Relaxed crystal structures

BePN2 (C2/m), relaxed in r2SCAN:
{"group": "C2/m", "cell": {"a": 11.892, "b": 2.77, "c": 4.73, "beta": 103.64}, "sites": [["P", "4i", 0.0943, 0, 1.0181], ["N", "4i", 0.6175, 0, 0.8443], ["N", "4i", 0.1625, 0, 0.35], ["Be", "4i", 0.6787, 0, 0.5496]]}

BePN2 (Aea2), relaxed in r2SCAN:
{"group": "Aea2", "cell": {"a": 5.086, "b": 12.419, "c": 4.61}, "sites": [["P", "8b", 0.9145, 0.087, 0], ["N", "8b", 0.876, 0.0972, 0.3517], ["N", "8b", 0.0952, 0.1841, 0.8827], ["Be", "8b", 0.0848, 0.1939, 0.507]]}

BePN2 (P21/c), relaxed in r2SCAN:
{"group": "P2_1/c", "cell": {"a": 6.371, "b": 5.067, "c": 4.725, "beta": 108.6}, "sites": [["P", "4e", 0.3296, 0.9146, 0.4559], ["N", "4e", 0.3093, 0.8734, 0.7899], ["N", "4e", 0.1394, 0.1018, 0.2497], ["Be", "4e", 0.1194, 0.0867, 0.8763]]}

BPN2 (Pmn21), relaxed in r2SCAN:
{"group": "Pmn2_1", "cell": {"a": 2.653, "b": 4.383, "c": 6.319}, "sites": [["P", "2a", 0, 0.2841, 0.185], ["B", "2a", 0, 0.1962, 0.4955], ["N", "2a", 0, 0.5115, 0.6187], ["N", "2a", 0, 0.9721, 0.0396]]}

LiPN2 (P41212), relaxed in r2SCAN:
{"group": "P4_12_12", "cell": {"a": 4.828, "c": 6.442}, "sites": [["P", "4a", 0.1862, 0.1862, 0], ["Li", "4a", 0.8001, 0.8001, 0], ["N", "8b", 0.3525, 0.2754, 0.791]]}

LiPN2 (Pca21), relaxed in r2SCAN:
{"group": "Pca2_1", "cell": {"a": 4.858, "b": 6.394, "c": 9.57}, "sites": [["P", "4a", 0.279, 0.8751, 0], ["N", "4a", 0.1789, 0.6646, 0.9189], ["N", "4a", 0.6018, 0.9163, 0.9581], ["Li", "4a", 0.2804, 0.3744, 0.9972], ["P", "4a", 0.3473, 0.6254, 0.2504], ["N", "4a", 0.2407, 0.835, 0.1684], ["N", "4a", 0.67, 0.5841, 0.2081], ["Li", "4a", 0.3502, 0.1247, 0.2469]]}
